Relaxed structures: P-62m Pd2Si(10-10) on F-43m SiC(110)

3 cells of Pd2Si(10-10) on 5 of SiC(110), with [1-213] along [1-11]; the film is strained by +2.6% and −3.7% in the plane and +1.1% along its normal. The learned potential PET-MAD placed the film on the substrate, for up to three pairs of terminations. DFT then relaxed up to 6 Å on each side of the interface, with the rest of the substrate held and the rest of the film rigid, and the same atoms of each slab alone.

The interface (60 C, 54 Pd and 87 Si atoms), relaxed in r2SCAN+rVV10:
201
Lattice="-6.1523 4.3503 0 -3.0762 -8.7007 0 0 0 48" pbc="T T F"
C -3.079 -7.572 6.953
C -6.155 -3.221 6.953
C -3.079 -3.221 6.953
C -6.155 1.129 6.953
C -3.079 1.129 6.953
Si -4.618 -6.748 7.19
Si -7.694 -2.398 7.19
Si -4.618 -2.398 7.19
Si -1.542 -2.398 7.19
Si -4.618 1.952 7.19
Si -3.077 -8.698 8.422
Si -6.153 -4.348 8.422
Si -3.077 -4.348 8.422
Si -6.153 0.003 8.422
Si -3.077 0.003 8.422
C -7.692 -5.41 8.459
C -4.616 -5.41 8.459
C -7.692 -1.059 8.459
C -4.616 -1.059 8.459
C -1.54 -1.059 8.459
C -3.078 -7.616 10.004
Si -4.616 -6.528 10.03
C -6.154 -3.266 10.004
C -3.078 -3.266 10.004
Si -7.692 -2.178 10.03
Si -4.616 -2.178 10.03
Si -1.539 -2.178 10.03
C -6.154 1.084 10.004
C -3.078 1.085 10.004
Si -4.616 2.173 10.03
Si -3.077 -8.698 11.544
C -7.692 -5.434 11.548
C -4.616 -5.434 11.548
Si -6.153 -4.348 11.544
Si -3.077 -4.348 11.544
C -7.692 -1.084 11.548
C -4.616 -1.084 11.548
C -1.54 -1.084 11.548
Si -6.153 0.002 11.544
Si -3.077 0.002 11.544
C -3.076 -7.613 13.083
Si -4.614 -6.526 13.083
C -6.152 -3.263 13.083
C -3.076 -3.263 13.083
Si -7.69 -2.175 13.083
Si -4.614 -2.175 13.083
Si -1.538 -2.175 13.083
C -6.152 1.088 13.083
C -3.076 1.088 13.083
Si -4.614 2.175 13.083
C -4.614 -5.438 14.621
Si -6.152 -4.35 14.621
Si -3.076 -4.35 14.621
C -7.69 -1.088 14.621
C -4.614 -1.088 14.621
C -1.538 -1.088 14.621
Si -6.152 0 14.621
Si -3.076 0 14.621
Si 0 0 14.621
C -4.614 3.263 14.621
C -3.076 -7.613 16.159
Si -4.614 -6.526 16.159
C -6.152 -3.263 16.159
C -3.076 -3.263 16.159
Si -7.69 -2.175 16.159
Si -4.614 -2.175 16.159
Si -1.538 -2.175 16.159
C -6.152 1.088 16.159
C -3.076 1.088 16.159
Si -4.614 2.175 16.159
C -4.614 -5.438 17.697
Si -6.152 -4.35 17.697
Si -3.076 -4.35 17.697
C -7.69 -1.088 17.697
C -4.614 -1.088 17.697
C -1.538 -1.088 17.697
Si -6.152 0 17.697
Si -3.076 0 17.697
Si 0 0 17.697
C -4.614 3.263 17.697
C -3.079 -7.606 19.233
Si -4.617 -6.519 19.237
C -6.152 -3.258 19.248
C -3.072 -3.268 19.247
Si -7.69 -2.17 19.246
Si -4.611 -2.18 19.244
Si -1.534 -2.179 19.229
C -6.147 1.087 19.223
C -3.078 1.09 19.23
Si -4.613 2.18 19.228
Si -6.145 -0.01 20.749
Si -3.075 -0.011 20.75
C -7.683 -5.423 20.753
C -4.619 -5.428 20.777
Si -3.082 -4.354 20.797
Si -9.221 -4.345 20.765
Si -6.155 -4.338 20.799
C -7.683 -1.085 20.795
C -4.613 -1.102 20.793
C -1.539 -1.089 20.761
C -6.147 1.123 22.22
C -3.049 -7.566 22.3
Si -4.597 -6.522 22.302
Si -1.552 -2.219 22.285
C -3.073 1.123 22.271
Si -4.614 2.189 22.284
C -6.151 -3.276 22.393
C -3.108 -3.273 22.353
Si -4.63 -2.183 22.367
Si -7.66 -2.142 22.368
Si -3.024 -0.094 23.642
C -1.512 -1.071 23.678
Si -6.131 4.269 23.713
C -4.661 -0.988 23.843
Si -6.13 0.171 23.793
C -4.623 3.234 23.796
C -4.584 -5.544 23.891
Si -3.105 -4.33 23.943
C -7.642 -0.95 23.873
Si -6.143 -4.428 23.956
Pd -5.581 1.97 25.437
Si -4.524 -6.682 25.48
Pd -5.169 -2.439 25.544
Si -7.462 -1.561 25.646
Si -4.388 -0.173 25.746
Pd -1.908 -0.461 25.757
Pd -8.541 -3.694 25.87
Pd -2.549 -3.232 26.045
Pd -5.915 -4.803 26.437
Pd -3.2 -5.661 27.14
Pd -6.341 0.002 27.177
Pd -3.332 1.428 27.224
Si -1.025 -2.025 27.554
Si -7.853 -5.29 27.684
Si -4.308 -3.569 27.659
Pd -3.763 -1.203 27.917
Pd -6.906 -2.582 27.98
Pd -0.8 0.513 28.215
Pd -5.18 -5.643 29.191
Pd -2.22 -4.11 29.184
Pd -5.282 1.598 29.242
Si -2.709 -6.515 29.539
Si -5.954 -0.822 29.496
Si -2.891 0.639 29.535
Pd -7.799 -4.387 29.887
Pd -4.782 -2.915 29.889
Pd -1.689 -1.489 29.866
Pd -4.036 -7.946 31.41
Pd -3.552 -5.241 31.41
Si -5.901 -4.416 31.409
Si -2.825 -2.966 31.409
Pd -7.113 -2.146 31.41
Pd -4.036 -0.696 31.41
Pd -6.628 0.56 31.41
Pd -3.552 2.01 31.41
Si -5.901 2.835 31.409
Pd -7.842 -4.37 32.918
Pd -4.766 -2.92 32.918
Pd -1.69 -1.47 32.918
Si -2.819 -6.599 33.293
Si -5.895 -0.798 33.293
Si -2.819 0.652 33.293
Pd -5.291 -5.557 33.629
Pd -2.215 -4.107 33.629
Pd -5.291 1.693 33.629
Pd -6.829 -2.656 34.849
Pd -3.753 -1.206 34.849
Pd -0.677 0.244 34.849
Si -7.433 -5.147 35.185
Si -4.357 -3.697 35.185
Si -1.281 -2.247 35.185
Pd -3.228 -5.819 35.558
Pd -6.304 -0.018 35.558
Pd -3.228 1.432 35.558
Si -4.359 -7.329 37.034
Si -7.435 -1.528 37.034
Si -4.359 -0.078 37.034
Pd -5.577 -5.038 37.066
Pd -8.167 -3.801 37.063
Pd -2.501 -3.588 37.066
Pd -5.09 -2.351 37.063
Pd -2.014 -0.901 37.063
Pd -5.577 2.212 37.066
Pd -3.225 -5.822 38.518
Pd -6.301 -0.021 38.518
Pd -3.225 1.429 38.518
Si -7.441 -5.187 38.947
Si -4.365 -3.737 38.947
Si -1.289 -2.287 38.947
Pd -6.854 -2.668 39.264
Pd -3.778 -1.218 39.264
Pd -0.702 0.232 39.264
Pd -5.087 -5.859 40.586
Pd -2.011 -4.408 40.586
Pd -5.087 1.392 40.586
Si -2.763 -6.727 40.741
Si -5.839 -0.926 40.741
Si -2.763 0.524 40.741
Pd -7.82 -4.512 41.104
Pd -4.744 -3.062 41.104
Pd -1.668 -1.612 41.104

The strained slab of P-62m Pd2Si(10-10) alone (54 Pd and 27 Si atoms), relaxed in r2SCAN+rVV10:
81
Lattice="-6.1523 4.3503 0 -3.0762 -8.7007 0 0 0 28.8" pbc="T T F"
Pd -8.179 -3.584 6.693
Pd -5.247 -2.141 6.735
Pd -2.156 -0.707 6.694
Si -4.344 -7.209 6.773
Si -7.548 -1.33 6.811
Si -4.433 0.098 6.828
Pd -5.571 -4.935 6.958
Pd -2.586 -3.466 7.042
Pd -5.58 2.367 7.086
Pd -3.176 1.491 8.245
Pd -3.286 -5.765 8.3
Pd -6.343 0.062 8.252
Si -7.373 -5 8.578
Si -4.443 -3.576 8.571
Si -1.335 -2.127 8.568
Pd -0.661 0.273 8.909
Pd -6.926 -2.502 9.023
Pd -3.819 -1.085 8.982
Pd -5.325 -5.5 10.184
Pd -2.21 -4.071 10.183
Pd -5.254 1.711 10.171
Si -2.85 -6.571 10.537
Si -5.893 -0.735 10.527
Si -2.798 0.706 10.517
Pd -7.852 -4.336 10.864
Pd -4.767 -2.877 10.856
Pd -1.684 -1.426 10.852
Pd -4.037 -7.904 12.382
Pd -3.553 -5.198 12.382
Si -5.903 -4.373 12.38
Si -2.826 -2.923 12.38
Pd -7.114 -2.103 12.382
Pd -4.037 -0.653 12.382
Pd -6.629 0.602 12.382
Pd -3.553 2.052 12.382
Si -5.903 2.877 12.38
Pd -7.843 -4.327 13.89
Pd -4.767 -2.877 13.89
Pd -1.691 -1.427 13.89
Si -2.82 -6.556 14.264
Si -5.896 -0.756 14.264
Si -2.82 0.694 14.264
Pd -5.292 -5.515 14.601
Pd -2.216 -4.065 14.601
Pd -5.292 1.736 14.601
Pd -6.831 -2.614 15.821
Pd -3.754 -1.164 15.821
Pd -0.678 0.286 15.821
Si -7.434 -5.104 16.157
Si -4.358 -3.654 16.157
Si -1.282 -2.204 16.157
Pd -3.229 -5.776 16.53
Pd -6.305 0.024 16.53
Pd -3.229 1.474 16.53
Si -4.36 -7.286 18.006
Pd -5.578 -4.996 18.038
Pd -8.168 -3.759 18.035
Pd -2.502 -3.546 18.038
Pd -5.092 -2.309 18.035
Si -7.437 -1.486 18.006
Pd -2.015 -0.859 18.035
Si -4.36 -0.036 18.006
Pd -5.578 2.255 18.038
Pd -3.226 -5.779 19.49
Pd -6.302 0.021 19.49
Pd -3.226 1.471 19.49
Si -7.442 -5.145 19.918
Si -4.366 -3.695 19.918
Si -1.29 -2.244 19.918
Pd -6.855 -2.626 20.236
Pd -3.779 -1.175 20.236
Pd -0.703 0.275 20.236
Pd -5.088 -5.816 21.557
Pd -2.012 -4.366 21.557
Pd -5.088 1.435 21.557
Si -2.764 -6.684 21.713
Si -5.84 -0.884 21.713
Si -2.764 0.566 21.713
Pd -7.821 -4.47 22.075
Pd -4.745 -3.019 22.075
Pd -1.669 -1.569 22.075

The interface (60 C, 54 Pd and 87 Si atoms), relaxed in r2SCAN+rVV10:
201
Lattice="-6.1523 4.3503 0 -3.0762 -8.7007 0 0 0 48" pbc="T T F"
C -3.079 -7.572 6.987
C -6.155 -3.221 6.987
C -3.079 -3.221 6.987
C -6.155 1.129 6.987
C -3.079 1.129 6.987
Si -4.618 -6.748 7.224
Si -7.694 -2.398 7.224
Si -4.618 -2.398 7.224
Si -1.542 -2.398 7.224
Si -4.618 1.952 7.224
Si -3.077 -8.698 8.456
C -7.692 -5.41 8.494
C -4.616 -5.41 8.494
Si -6.153 -4.348 8.456
Si -3.077 -4.348 8.456
C -7.692 -1.059 8.494
C -4.616 -1.059 8.494
C -1.54 -1.059 8.494
Si -6.153 0.003 8.456
Si -3.077 0.003 8.456
C -3.078 -7.616 10.038
C -6.154 -3.266 10.038
C -3.078 -3.266 10.038
C -6.154 1.084 10.038
C -3.078 1.085 10.038
Si -4.616 -6.528 10.064
Si -7.692 -2.178 10.064
Si -4.616 -2.178 10.064
Si -1.539 -2.178 10.064
Si -4.616 2.173 10.064
Si -3.077 -8.698 11.579
C -7.692 -5.434 11.583
C -4.616 -5.434 11.583
Si -6.153 -4.348 11.579
Si -3.077 -4.348 11.579
C -7.692 -1.084 11.583
C -4.616 -1.084 11.583
C -1.54 -1.084 11.583
Si -6.153 0.002 11.579
Si -3.077 0.002 11.579
C -3.076 -7.613 13.117
Si -4.614 -6.526 13.117
C -6.152 -3.263 13.117
C -3.076 -3.263 13.117
Si -7.69 -2.175 13.117
Si -4.614 -2.175 13.117
Si -1.538 -2.175 13.117
C -6.152 1.088 13.117
C -3.076 1.088 13.117
Si -4.614 2.175 13.117
C -4.614 -5.438 14.655
Si -6.152 -4.35 14.655
Si -3.076 -4.35 14.655
C -7.69 -1.088 14.655
C -4.614 -1.088 14.655
C -1.538 -1.088 14.655
Si -6.152 0 14.655
Si -3.076 0 14.655
Si 0 0 14.655
C -4.614 3.263 14.655
C -3.076 -7.613 16.194
Si -4.614 -6.526 16.194
C -6.152 -3.263 16.194
C -3.076 -3.263 16.194
Si -7.69 -2.175 16.194
Si -4.614 -2.175 16.194
Si -1.538 -2.175 16.194
C -6.152 1.088 16.194
C -3.076 1.088 16.194
Si -4.614 2.175 16.194
C -4.614 -5.438 17.732
Si -6.152 -4.35 17.732
Si -3.076 -4.35 17.732
C -7.69 -1.088 17.732
C -4.614 -1.088 17.732
C -1.538 -1.088 17.732
Si -6.152 0 17.732
Si -3.076 0 17.732
Si 0 0 17.732
C -4.614 3.263 17.732
C -3.074 -7.617 19.265
Si -4.612 -6.527 19.263
C -6.155 -3.261 19.272
C -3.078 -3.256 19.269
Si -7.693 -2.175 19.27
Si -4.617 -2.171 19.275
Si -1.539 -2.173 19.279
C -6.154 1.09 19.271
C -3.074 1.083 19.275
Si -4.611 2.17 19.271
C -4.61 -5.436 20.79
Si -6.152 -4.361 20.799
Si -3.069 -4.343 20.804
C -7.693 -1.085 20.804
C -4.624 -1.088 20.817
C -1.536 -1.082 20.829
Si -6.164 0 20.807
Si -3.084 -0.01 20.815
C -4.611 3.247 20.815
Si -6.146 4.336 20.795
C -3.074 -7.61 22.295
Si -4.611 -6.564 22.309
C -6.168 -3.232 22.345
C -3.053 -3.215 22.338
Si -7.712 -2.17 22.352
Si -4.609 -2.181 22.371
Si -1.524 -2.141 22.394
C -6.175 1.096 22.356
C -3.077 1.082 22.355
Si -4.626 2.147 22.366
C -4.606 -5.398 23.68
Si -6.14 -4.477 23.708
Si -3.108 -4.381 23.796
C -4.605 -1.074 23.831
Si -6.139 -0.091 23.815
Si -9.169 -4.242 23.871
C -7.748 -1.119 23.858
Si -3.126 0.006 23.898
C -4.654 3.264 23.855
C -1.478 -0.997 23.996
Pd -4.868 1.719 25.506
Pd -8.475 -2.618 25.601
Si -1.047 -1.812 25.71
Pd -7.541 0.196 25.724
Pd -4.861 -5.399 25.788
Si -7.226 -4.642 25.877
Si -3.763 -3.214 25.934
Pd -4.925 -1.154 26.041
Pd -2.246 0.489 26.096
Pd -6.035 3.971 27.383
Si -4.01 -6.826 27.628
Pd -5.831 -3.361 27.643
Pd -2.648 -1.867 27.662
Si -6.946 -1.174 27.685
Si -3.991 0.368 27.7
Pd -6.494 -6.036 27.823
Pd -3.116 -4.638 27.81
Pd -6.263 1.205 27.864
Pd -8.197 -2.666 29.125
Pd -5.026 -1.213 29.16
Pd -1.99 0.325 29.18
Si -7.067 -4.696 29.649
Si -3.899 -3.284 29.618
Si -0.863 -1.773 29.626
Pd -4.554 -5.771 29.922
Pd -7.535 -0.101 30.006
Pd -4.496 1.376 30.027
Pd -9.176 -4.3 31.133
Pd -6.1 -2.85 31.133
Pd -3.024 -1.4 31.133
Si -2.42 -6.16 31.469
Si -5.496 -0.36 31.469
Si -2.42 1.09 31.469
Pd -6.626 -5.488 31.843
Pd -3.549 -4.038 31.843
Pd -6.626 1.762 31.843
Pd -4.279 -6.261 33.353
Si -5.49 -3.991 33.351
Pd -7.84 -3.166 33.352
Si -2.414 -2.541 33.351
Pd -4.763 -1.716 33.352
Pd -7.355 -0.461 33.353
Pd -1.687 -0.266 33.352
Pd -4.279 0.989 33.353
Si -5.49 3.259 33.351
Pd -6.626 -5.487 34.86
Pd -3.549 -4.037 34.86
Pd -6.626 1.763 34.86
Si -2.42 -6.159 35.235
Si -5.496 -0.358 35.235
Si -2.42 1.092 35.235
Pd -9.177 -4.3 35.572
Pd -6.101 -2.85 35.572
Pd -3.025 -1.4 35.572
Pd -4.53 -5.803 36.714
Pd -7.606 -0.002 36.714
Pd -4.53 1.448 36.714
Si -7.072 -4.712 37.091
Si -3.996 -3.262 37.091
Si -0.919 -1.812 37.091
Pd -8.159 -2.596 37.504
Pd -5.082 -1.146 37.504
Pd -2.006 0.304 37.504
Pd -6.285 -6.111 38.871
Pd -3.208 -4.66 38.871
Pd -6.285 1.14 38.871
Pd -5.844 -3.344 39.023
Pd -2.768 -1.894 39.023
Pd -5.844 3.906 39.023
Si -3.95 -6.917 39.077
Si -7.026 -1.117 39.077
Si -3.95 0.333 39.077
Pd -8.189 -2.555 40.575
Pd -5.113 -1.105 40.575
Pd -2.037 0.345 40.575
Si -7.028 -4.674 40.752
Si -3.952 -3.224 40.752
Si -0.876 -1.774 40.752
Pd -4.754 -5.433 41.041
Pd -1.677 -3.982 41.041
Pd -4.754 1.818 41.041

The strained slab of P-62m Pd2Si(10-10) alone (54 Pd and 27 Si atoms), relaxed in r2SCAN+rVV10:
81
Lattice="-6.1523 4.3503 0 -3.0762 -8.7007 0 0 0 28.8" pbc="T T F"
Pd -1.584 -4.06 6.706
Pd -4.733 -5.394 6.759
Pd -4.796 1.813 6.77
Si -7.029 -4.689 7.023
Si -3.817 -3.196 7.007
Si -0.946 -1.806 7.039
Pd -8.191 -2.579 7.193
Pd -5.044 -1.1 7.189
Pd -2.088 0.325 7.232
Si -3.954 -6.899 8.675
Pd -5.775 -3.358 8.661
Si -6.991 -1.144 8.666
Si -3.98 0.352 8.737
Pd -5.844 3.878 8.702
Pd -2.761 -1.906 8.849
Pd -6.296 -6.09 8.906
Pd -3.157 -4.65 8.895
Pd -6.33 1.144 8.935
Pd -8.133 -2.652 10.223
Pd -5.092 -1.197 10.254
Pd -1.978 0.295 10.257
Si -7.029 -4.724 10.699
Si -3.966 -3.299 10.696
Si -0.884 -1.814 10.715
Pd -4.477 -5.846 11.052
Pd -7.559 -0.1 11.1
Pd -4.49 1.378 11.068
Pd -9.159 -4.327 12.211
Pd -6.083 -2.877 12.211
Pd -3.007 -1.427 12.211
Si -2.403 -6.187 12.547
Si -5.479 -0.386 12.547
Si -2.403 1.064 12.547
Pd -6.608 -5.515 12.92
Pd -3.532 -4.065 12.92
Pd -6.608 1.736 12.92
Pd -4.262 -6.288 14.43
Si -5.473 -4.018 14.428
Pd -7.822 -3.193 14.43
Si -2.397 -2.568 14.428
Pd -4.746 -1.743 14.43
Pd -7.338 -0.487 14.43
Pd -1.67 -0.293 14.43
Pd -4.262 0.963 14.43
Si -5.473 3.233 14.428
Pd -6.608 -5.514 15.938
Pd -3.532 -4.064 15.938
Pd -6.608 1.737 15.938
Si -2.403 -6.185 16.312
Si -5.479 -0.385 16.312
Si -2.403 1.065 16.312
Pd -9.16 -4.326 16.649
Pd -6.083 -2.876 16.649
Pd -3.007 -1.426 16.649
Pd -4.513 -5.829 17.791
Pd -7.589 -0.029 17.791
Pd -4.513 1.421 17.791
Si -7.054 -4.739 18.168
Si -3.978 -3.289 18.168
Si -0.902 -1.839 18.168
Pd -8.141 -2.622 18.581
Pd -5.065 -1.172 18.581
Pd -1.989 0.278 18.581
Pd -6.267 -6.137 19.948
Pd -3.191 -4.687 19.948
Pd -6.267 1.113 19.948
Pd -5.827 -3.371 20.1
Pd -2.75 -1.921 20.1
Pd -5.827 3.88 20.1
Si -3.932 -6.944 20.154
Si -7.008 -1.143 20.154
Si -3.932 0.307 20.154
Pd -8.172 -2.582 21.652
Pd -5.096 -1.132 21.652
Pd -2.02 0.318 21.652
Si -7.011 -4.701 21.829
Si -3.935 -3.251 21.829
Si -0.859 -1.801 21.829
Pd -4.736 -5.459 22.119
Pd -1.66 -4.009 22.119
Pd -4.736 1.791 22.119

The interface (60 C, 54 Pd and 87 Si atoms), relaxed in r2SCAN+rVV10:
201
Lattice="-6.1523 4.3503 0 -3.0762 -8.7007 0 0 0 48" pbc="T T F"
C -3.079 -7.572 7.027
C -6.155 -3.221 7.027
C -3.079 -3.221 7.027
C -6.155 1.129 7.027
C -3.079 1.129 7.027
Si -4.618 -6.748 7.265
Si -7.694 -2.398 7.265
Si -4.618 -2.398 7.265
Si -1.542 -2.398 7.265
Si -4.618 1.952 7.265
Si -3.077 -8.698 8.496
C -7.692 -5.41 8.534
C -4.616 -5.41 8.534
Si -6.153 -4.348 8.496
Si -3.077 -4.348 8.496
C -7.692 -1.059 8.534
C -4.616 -1.059 8.534
C -1.54 -1.059 8.534
Si -6.153 0.003 8.496
Si -3.077 0.003 8.496
C -3.078 -7.616 10.078
Si -4.616 -6.528 10.105
C -6.154 -3.266 10.078
C -3.078 -3.266 10.078
Si -7.692 -2.178 10.105
Si -4.616 -2.178 10.105
Si -1.539 -2.178 10.105
C -6.154 1.084 10.078
C -3.078 1.085 10.078
Si -4.616 2.173 10.105
Si -3.077 -8.698 11.619
C -7.692 -5.434 11.623
C -4.616 -5.434 11.623
Si -6.153 -4.348 11.619
Si -3.077 -4.348 11.619
C -7.692 -1.084 11.623
C -4.616 -1.084 11.623
C -1.54 -1.084 11.623
Si -6.153 0.002 11.619
Si -3.077 0.002 11.619
C -3.076 -7.613 13.158
Si -4.614 -6.526 13.158
C -6.152 -3.263 13.158
C -3.076 -3.263 13.158
Si -7.69 -2.175 13.158
Si -4.614 -2.175 13.158
Si -1.538 -2.175 13.158
C -6.152 1.088 13.158
C -3.076 1.088 13.158
Si -4.614 2.175 13.158
C -4.614 -5.438 14.696
Si -6.152 -4.35 14.696
Si -3.076 -4.35 14.696
C -7.69 -1.088 14.696
C -4.614 -1.088 14.696
C -1.538 -1.088 14.696
Si -6.152 0 14.696
Si -3.076 0 14.696
Si 0 0 14.696
C -4.614 3.263 14.696
C -3.076 -7.613 16.234
Si -4.614 -6.526 16.234
C -6.152 -3.263 16.234
C -3.076 -3.263 16.234
Si -7.69 -2.175 16.234
Si -4.614 -2.175 16.234
Si -1.538 -2.175 16.234
C -6.152 1.088 16.234
C -3.076 1.088 16.234
Si -4.614 2.175 16.234
C -4.614 -5.438 17.772
Si -6.152 -4.35 17.772
Si -3.076 -4.35 17.772
C -7.69 -1.088 17.772
C -4.614 -1.088 17.772
C -1.538 -1.088 17.772
Si -6.152 0 17.772
Si -3.076 0 17.772
Si 0 0 17.772
C -4.614 3.263 17.772
C -3.075 -7.611 19.314
Si -4.613 -6.522 19.319
C -6.151 -3.265 19.311
C -3.074 -3.263 19.306
Si -7.688 -2.176 19.319
Si -4.613 -2.176 19.298
Si -1.538 -2.174 19.31
C -6.155 1.089 19.308
C -3.075 1.096 19.313
Si -4.618 2.178 19.312
Si -3.071 -4.36 20.836
C -4.61 -1.082 20.814
Si -6.152 -0.004 20.842
Si -3.072 0.004 20.844
Si -3.076 -8.697 20.853
C -4.613 -5.434 20.867
Si -6.16 -4.357 20.851
C -7.689 -1.093 20.869
C -1.537 -1.08 20.85
C -4.619 3.257 20.854
C -3.075 -3.248 22.347
Si -4.621 -2.195 22.333
C -3.083 -7.595 22.404
Si -4.601 -6.493 22.434
C -6.155 -3.244 22.367
Si -7.695 -2.182 22.43
Si -1.531 -2.179 22.385
C -6.163 1.104 22.372
C -3.05 1.121 22.408
Si -4.607 2.161 22.405
C -4.633 -1.054 23.708
Si -3.083 -0.14 23.776
C -7.644 -5.416 23.852
Si -6.181 -4.301 23.921
Si -3.053 -4.27 23.898
C -1.523 -1.121 23.92
Si -6.127 -0.038 23.865
Si -6.09 4.267 23.858
C -4.609 -5.351 23.983
C -7.707 -1.076 23.968
Pd -7.686 -2.972 25.507
Pd -1.987 -2.709 25.545
Si -5.01 -6.108 25.724
Pd -1.43 0.212 25.703
Pd -4.248 -1.133 25.791
Si -1.889 -5.066 26
Si -5.628 0.902 25.996
Pd -4.318 2.909 25.961
Pd -5.128 -3.666 26.306
Pd -3.4 -6.593 27.438
Pd -6.335 -1.005 27.614
Pd -3.402 0.632 27.64
Si -7.115 -3.388 27.827
Pd -2.751 -3.913 28.032
Si -3.889 -1.785 27.985
Si -1.002 -0.315 27.974
Pd -6.069 1.906 28.093
Pd -5.91 -5.406 28.252
Si -3.985 -5.348 29.699
Pd -8.306 -4.606 29.667
Pd -5.162 -3.118 29.674
Pd -7.842 -1.895 29.728
Pd -2.142 -1.7 29.737
Si -7.092 0.389 29.74
Si -4.052 1.878 29.714
Pd -4.764 -0.391 29.815
Pd -1.655 1.075 29.784
Pd -5.965 -5.321 31.248
Pd -2.889 -3.871 31.248
Pd -5.965 1.929 31.248
Si -7.095 -3.2 31.623
Si -4.019 -1.75 31.623
Si -0.942 -0.3 31.623
Pd -3.414 -6.509 31.96
Pd -6.49 -0.708 31.96
Pd -3.414 0.742 31.96
Pd -8.029 -5.058 33.179
Pd -4.953 -3.608 33.179
Pd -1.876 -2.158 33.179
Si -5.556 -6.098 33.515
Si -2.48 -4.648 33.515
Si -5.556 1.152 33.515
Pd -7.503 -2.42 33.889
Pd -4.427 -0.97 33.889
Pd -1.351 0.48 33.889
Pd -3.698 -5.997 35.398
Pd -6.289 -4.742 35.398
Si -8.639 -3.917 35.397
Pd -3.213 -3.292 35.398
Si -5.563 -2.467 35.397
Si -2.486 -1.017 35.397
Pd -6.774 -0.197 35.398
Pd -3.698 1.253 35.398
Pd -6.289 2.509 35.398
Pd -7.5 -2.431 36.907
Pd -4.424 -0.981 36.907
Pd -1.348 0.469 36.907
Si -5.546 -6.092 37.254
Si -2.469 -4.642 37.254
Si -5.546 1.158 37.254
Pd -8.022 -5.071 37.584
Pd -4.945 -3.621 37.584
Pd -1.869 -2.171 37.584
Pd -3.445 -6.475 38.785
Pd -6.521 -0.674 38.785
Pd -3.445 0.776 38.785
Si -7.112 -3.125 39.19
Si -4.036 -1.675 39.19
Si -0.96 -0.225 39.19
Pd -5.986 -5.298 39.507
Pd -2.91 -3.848 39.507
Pd -5.986 1.953 39.507
Pd -8.349 -4.448 40.756
Pd -5.273 -2.998 40.756
Pd -2.197 -1.548 40.756
Si -4.08 -5.259 40.994
Pd -7.939 -1.68 41.037
Pd -4.863 -0.229 41.037
Si -7.156 0.541 40.994
Pd -1.787 1.221 41.037
Si -4.08 1.991 40.994

The strained slab of P-62m Pd2Si(10-10) alone (54 Pd and 27 Si atoms), relaxed in r2SCAN+rVV10:
81
Lattice="-6.1523 4.3503 0 -3.0762 -8.7007 0 0 0 28.8" pbc="T T F"
Pd -7.68 -2.624 6.727
Pd -4.214 -1.001 6.705
Pd -1.262 0.325 6.736
Si -5.212 -6.163 7.128
Si -2.675 -4.88 7.094
Si -5.464 1.018 7.077
Pd -7.561 -5.481 7.188
Pd -1.675 -2.584 7.212
Pd -4.949 -3.684 7.286
Pd -6.532 -0.723 8.46
Pd -3.381 0.795 8.564
Pd -3.349 -6.699 8.74
Si -6.987 -3.231 8.85
Si -4.078 -1.812 8.853
Si -1.085 -0.416 8.886
Pd -2.942 -3.929 9.294
Pd -5.95 1.944 9.27
Pd -5.848 -5.31 9.357
Pd -4.746 -0.418 10.736
Si -7.086 0.414 10.743
Si -3.951 -5.459 10.847
Pd -8.269 -4.549 10.754
Pd -7.722 -1.875 10.786
Pd -2.165 -1.706 10.758
Pd -1.697 0.976 10.83
Si -4.013 1.878 10.768
Pd -5.176 -3.103 10.882
Pd -5.939 -5.348 12.291
Pd -2.863 -3.898 12.291
Pd -5.939 1.903 12.291
Si -7.068 -3.227 12.666
Si -3.992 -1.777 12.666
Si -0.916 -0.326 12.666
Pd -3.387 -6.535 13.003
Pd -6.464 -0.735 13.003
Pd -3.387 0.715 13.003
Pd -8.002 -5.085 14.222
Pd -4.926 -3.635 14.222
Pd -1.85 -2.184 14.222
Si -5.53 -6.125 14.558
Si -2.454 -4.675 14.558
Si -5.53 1.125 14.558
Pd -7.477 -2.446 14.932
Pd -4.401 -0.996 14.932
Pd -1.325 0.454 14.932
Pd -3.671 -6.024 16.442
Pd -6.263 -4.769 16.441
Si -8.613 -3.944 16.44
Pd -3.187 -3.319 16.441
Si -5.536 -2.494 16.44
Si -2.46 -1.043 16.44
Pd -6.747 -0.223 16.442
Pd -3.671 1.227 16.442
Pd -6.263 2.482 16.441
Pd -7.474 -2.458 17.95
Pd -4.398 -1.008 17.95
Pd -1.321 0.443 17.95
Si -5.519 -6.119 18.298
Si -2.443 -4.669 18.298
Si -5.519 1.131 18.298
Pd -7.995 -5.098 18.628
Pd -4.919 -3.647 18.628
Pd -1.843 -2.197 18.628
Pd -3.418 -6.502 19.828
Pd -6.494 -0.701 19.828
Pd -3.418 0.749 19.828
Si -7.086 -3.152 20.233
Si -4.01 -1.702 20.233
Si -0.934 -0.252 20.233
Pd -5.959 -5.324 20.55
Pd -2.883 -3.874 20.55
Pd -5.959 1.926 20.55
Pd -8.322 -4.475 21.8
Pd -5.246 -3.025 21.8
Pd -2.17 -1.575 21.8
Si -4.054 -5.286 22.037
Si -7.13 0.514 22.037
Si -4.054 1.965 22.037
Pd -7.913 -1.706 22.081
Pd -4.837 -0.256 22.081
Pd -1.761 1.194 22.081
